Relaxed structures: Pnma PtSi(100) on I-42m Cu2CdGeTe4(001)

5 cells of PtSi(100) on 3 of Cu2CdGeTe4(001), with [001] along [100]; the film is strained by +3.7% and +2.4% in the plane and −3.0% along its normal. The learned potential PET-MAD placed the film on the substrate, for up to three pairs of terminations. DFT then relaxed up to 6 Å on each side of the interface, with the rest of the substrate held and the rest of the film rigid, and the same atoms of each slab alone.

The interface (12 Cd, 24 Cu, 12 Ge, 50 Pt, 50 Si and 48 Te atoms), relaxed in r2SCAN+rVV10:
196
Lattice="6.1527 0 0 0 18.458 0 0 0 50.4" pbc="T T F"
Cu 3.08 0.031 7.074
Te 4.927 1.585 7.115
Te 1.264 4.595 7.116
Cu 3.08 6.184 7.074
Te 4.927 7.737 7.115
Te 1.264 10.747 7.116
Cu 3.08 12.336 7.074
Te 4.927 13.89 7.115
Te 1.264 16.9 7.116
Cd 3.074 3.067 8.689
Cd 3.074 9.22 8.689
Cd 3.074 15.372 8.689
Ge 6.15 6.15 8.805
Ge 6.15 12.302 8.805
Ge 6.15 18.455 8.805
Te 1.471 1.457 10.415
Te 4.674 4.692 10.413
Te 1.471 7.609 10.415
Te 4.674 10.845 10.413
Te 1.471 13.762 10.415
Te 4.674 16.998 10.413
Cu 3.076 0 11.747
Cu 0 3.076 11.747
Cu 3.076 6.153 11.747
Cu 0 9.229 11.747
Cu 3.076 12.305 11.747
Cu 0 15.382 11.747
Te 4.527 1.626 13.088
Te 1.626 4.527 13.088
Te 4.527 7.779 13.088
Te 1.626 10.679 13.088
Te 4.527 13.931 13.088
Te 1.626 16.832 13.088
Cd 0 0 14.732
Ge 3.076 3.076 14.732
Cd 0 6.153 14.732
Ge 3.076 9.229 14.732
Cd 0 12.305 14.732
Ge 3.076 15.382 14.732
Te 1.626 1.626 16.376
Te 4.527 4.527 16.376
Te 1.626 7.779 16.376
Te 4.527 10.679 16.376
Te 1.626 13.931 16.376
Te 4.527 16.832 16.376
Cu 3.076 0 17.716
Cu 0 3.076 17.716
Cu 3.076 6.153 17.716
Cu 0 9.229 17.716
Cu 3.076 12.305 17.716
Cu 0 15.382 17.716
Te 4.702 1.45 19.057
Te 1.45 4.702 19.057
Te 4.702 7.603 19.057
Te 1.45 10.855 19.057
Te 4.702 13.756 19.057
Te 1.45 17.008 19.057
Ge 0 0 20.701
Cd 3.076 3.076 20.701
Ge 0 6.153 20.701
Cd 3.076 9.229 20.701
Ge 0 12.305 20.701
Cd 3.076 15.382 20.701
Te 1.45 1.45 22.345
Te 4.702 4.702 22.345
Te 1.45 7.603 22.345
Te 4.702 10.855 22.345
Te 1.45 13.756 22.345
Te 4.702 17.008 22.345
Cu 3.076 0 23.685
Cu 0 3.076 23.685
Cu 3.076 6.153 23.685
Cu 0 9.229 23.685
Cu 3.076 12.305 23.685
Cu 0 15.382 23.685
Te 4.53 1.618 25.01
Te 4.582 13.907 25.025
Te 1.701 16.796 24.959
Te 1.6 4.495 25.085
Te 4.515 7.764 25.084
Te 1.564 10.721 25.059
Cd 6.128 18.342 26.526
Ge 3.328 15.556 26.631
Cd 0.121 6.252 26.689
Ge 3.356 9.6 26.707
Ge 3.188 3.11 26.773
Cd 0.107 12.464 26.753
Te 1.638 8.138 28.232
Te 1.666 1.404 28.259
Te 2.034 14.013 28.284
Te 4.761 16.856 28.446
Te 4.655 4.388 28.84
Te 4.665 11.264 28.94
Cu 6.021 9.334 29.731
Cu 0.543 15.557 29.69
Cu 5.929 2.39 29.796
Si 2.821 0.565 30.57
Si 2.778 4.291 30.638
Si 2.889 7.852 30.569
Si 2.78 15.262 30.629
Si 2.707 11.496 30.666
Pt 1.599 17.182 31.52
Pt 5.043 0.63 31.561
Pt 1.578 2.446 31.594
Pt 5.185 4.269 31.628
Pt 1.597 6.106 31.559
Pt 5.09 7.889 31.629
Pt 1.589 9.629 31.61
Pt 5.126 11.59 31.637
Pt 1.478 13.372 31.563
Pt 5.03 15.239 31.64
Si 3.783 13.39 32.424
Si 3.852 2.435 32.456
Si 3.853 6.038 32.49
Si 3.87 9.715 32.496
Si 3.875 17.155 32.454
Si 0.8 0.491 33.117
Si 0.787 15.222 33.15
Si 0.795 7.826 33.228
Si 0.813 11.532 33.242
Si 0.817 4.18 33.278
Pt 4.63 0.327 34.339
Pt 2.204 2.247 34.321
Pt 2.21 5.943 34.334
Pt 2.201 9.662 34.336
Pt 2.21 13.325 34.318
Pt 2.177 17.017 34.281
Pt 4.639 4.027 34.358
Pt 4.63 7.754 34.368
Pt 4.644 11.452 34.353
Pt 4.625 15.133 34.373
Si 5.984 2.208 35.231
Si 5.981 13.334 35.247
Si 5.978 16.997 35.231
Si 5.968 5.932 35.267
Si 5.977 9.631 35.254
Si 2.856 0.449 35.998
Si 2.856 4.141 35.998
Si 2.856 7.832 35.998
Si 2.856 11.524 35.998
Si 2.856 15.216 35.998
Pt 5.2 0.455 37.024
Pt 1.519 2.309 37.002
Pt 5.2 4.146 37.024
Pt 1.519 6.001 37.002
Pt 5.2 7.838 37.024
Pt 1.519 9.693 37.002
Pt 5.2 11.53 37.024
Pt 1.519 13.384 37.002
Pt 5.2 15.221 37.024
Pt 1.519 17.076 37.002
Si 3.869 2.308 38.022
Si 3.869 6 38.022
Si 3.869 9.691 38.022
Si 3.869 13.383 38.022
Si 3.869 17.075 38.022
Si 0.739 0.459 38.788
Si 0.739 4.15 38.788
Si 0.739 7.842 38.788
Si 0.739 11.533 38.788
Si 0.739 15.225 38.788
Pt 4.545 0.467 39.736
Pt 2.087 2.307 39.672
Pt 4.545 4.159 39.736
Pt 2.087 5.998 39.672
Pt 4.545 7.851 39.736
Pt 2.087 9.69 39.672
Pt 4.545 11.542 39.736
Pt 2.087 13.382 39.672
Pt 4.545 15.234 39.736
Pt 2.087 17.073 39.672
Si 5.926 2.311 40.861
Si 5.926 6.002 40.861
Si 5.926 9.694 40.861
Si 5.926 13.386 40.861
Si 5.926 17.077 40.861
Si 2.883 0.458 41.574
Si 2.883 4.15 41.574
Si 2.883 7.842 41.574
Si 2.883 11.533 41.574
Si 2.883 15.225 41.574
Pt 1.652 2.304 42.421
Pt 1.652 5.995 42.421
Pt 1.652 9.687 42.421
Pt 1.652 13.379 42.421
Pt 1.652 17.07 42.421
Pt 5.196 0.459 42.5
Pt 5.196 4.15 42.5
Pt 5.196 7.842 42.5
Pt 5.196 11.533 42.5
Pt 5.196 15.225 42.5
Si 3.908 2.306 43.313
Si 3.908 5.998 43.313
Si 3.908 9.689 43.313
Si 3.908 13.381 43.313
Si 3.908 17.073 43.313

The strained slab of Pnma PtSi(100) alone (50 Pt and 50 Si atoms), relaxed in r2SCAN+rVV10:
100
Lattice="6.1527 0 0 0 18.458 0 0 0 25.6" pbc="T T F"
Si 2.848 0.532 6.477
Si 2.849 4.223 6.476
Si 2.849 7.914 6.476
Si 2.848 11.606 6.477
Si 2.848 15.298 6.477
Pt 1.568 2.386 7.299
Pt 1.568 6.077 7.299
Pt 1.568 9.768 7.3
Pt 1.568 13.46 7.3
Pt 1.567 17.152 7.3
Pt 5.079 0.544 7.404
Pt 5.079 4.235 7.404
Pt 5.079 7.926 7.404
Pt 5.079 11.618 7.404
Pt 5.078 15.311 7.404
Si 3.878 2.375 8.226
Si 3.878 6.066 8.226
Si 3.878 9.758 8.226
Si 3.878 13.45 8.226
Si 3.877 17.142 8.226
Si 0.833 0.45 8.942
Si 0.833 4.141 8.943
Si 0.833 7.832 8.943
Si 0.833 11.524 8.942
Si 0.833 15.216 8.942
Pt 2.251 2.193 10.068
Pt 2.251 5.885 10.068
Pt 2.251 9.576 10.068
Pt 2.251 13.268 10.068
Pt 2.251 16.959 10.069
Pt 4.667 0.274 10.158
Pt 4.667 3.966 10.158
Pt 4.667 7.658 10.158
Pt 4.667 11.348 10.158
Pt 4.667 15.04 10.158
Si 6.027 2.176 11.006
Si 6.027 5.867 11.006
Si 6.027 9.559 11.006
Si 6.027 13.25 11.006
Si 6.027 16.942 11.006
Si 2.89 0.432 11.783
Si 2.89 4.123 11.783
Si 2.89 7.815 11.783
Si 2.89 11.507 11.783
Si 2.89 15.198 11.783
Pt 5.235 0.437 12.808
Pt 1.554 2.292 12.787
Pt 5.235 4.129 12.808
Pt 1.554 5.983 12.787
Pt 5.235 7.82 12.808
Pt 1.554 9.675 12.787
Pt 5.235 11.512 12.808
Pt 1.554 13.367 12.787
Pt 5.235 15.203 12.808
Pt 1.554 17.058 12.787
Si 3.903 2.291 13.807
Si 3.903 5.982 13.807
Si 3.903 9.674 13.807
Si 3.903 13.365 13.807
Si 3.903 17.057 13.807
Si 0.774 0.441 14.572
Si 0.774 4.133 14.572
Si 0.774 7.824 14.572
Si 0.774 11.516 14.572
Si 0.774 15.207 14.572
Pt 4.58 0.45 15.521
Pt 2.121 2.289 15.456
Pt 4.58 4.141 15.521
Pt 2.121 5.981 15.456
Pt 4.58 7.833 15.521
Pt 2.121 9.672 15.456
Pt 4.58 11.524 15.521
Pt 2.121 13.364 15.456
Pt 4.58 15.216 15.521
Pt 2.121 17.056 15.456
Si 5.96 2.293 16.646
Si 5.96 5.985 16.646
Si 5.96 9.676 16.646
Si 5.96 13.368 16.646
Si 5.96 17.06 16.646
Si 2.918 0.441 17.359
Si 2.918 4.132 17.359
Si 2.918 7.824 17.359
Si 2.918 11.516 17.359
Si 2.918 15.207 17.359
Pt 1.687 2.286 18.206
Pt 1.687 5.978 18.206
Pt 1.687 9.669 18.206
Pt 1.687 13.361 18.206
Pt 1.687 17.052 18.206
Pt 5.23 0.441 18.285
Pt 5.23 4.133 18.285
Pt 5.23 7.824 18.285
Pt 5.23 11.516 18.285
Pt 5.23 15.207 18.285
Si 3.942 2.288 19.098
Si 3.942 5.98 19.098
Si 3.942 9.672 19.098
Si 3.942 13.363 19.098
Si 3.942 17.055 19.098
